Relaxed crystal structures

Tl2Ag2ThSe4 (C2/m), relaxed in r2SCAN:
{"group": "C2/m", "cell": {"a": 14.73, "b": 4.353, "c": 9.633, "beta": 127.12}, "sites": [["Tl", "4i", 0.3755, 0, 0.2902], ["Ag", "4i", 0.309, 0, 0.6248], ["Th", "2a", 0, 0, 0], ["Se", "4i", 0.0751, 0, 0.3598], ["Se", "4i", 0.343, 0, 0.9324]]}

K5AgI4 (I4/mmm), relaxed in r2SCAN:
{"group": "I4/mmm", "cell": {"a": 4.999, "c": 35.366}, "sites": [["K", "2a", 0, 0, 0], ["K", "4e", 0, 0, 0.2], ["K", "4e", 0, 0, 0.4008], ["Ag", "2b", 0, 0, 0.5], ["I", "4e", 0, 0, 0.0997], ["I", "4e", 0, 0, 0.3003]]}

K5AgI4 (I4/m), relaxed in r2SCAN:
{"group": "I4/m", "cell": {"a": 11.182, "c": 7.074}, "sites": [["Ag", "2a", 0, 0, 0], ["I", "8h", 0.2001, 0.4005, 0], ["K", "2b", 0, 0, 0.5], ["K", "8h", 0.7017, 0.9005, 0]]}

AgIn3Sb2Te2 (Fmm2), no spin, relaxed in r2SCAN:
{"group": "Fmm2", "cell": {"a": 9.334, "b": 9.247, "c": 12.92}, "sites": [["Ag", "4a", 0, 0, 0], ["In", "4a", 0, 0, 0.5178], ["In", "8b", 0.25, 0.25, 0.2452], ["Sb", "8d", 0.2376, 0, 0.1224], ["Te", "8c", 0, 0.2522, 0.8796]]}
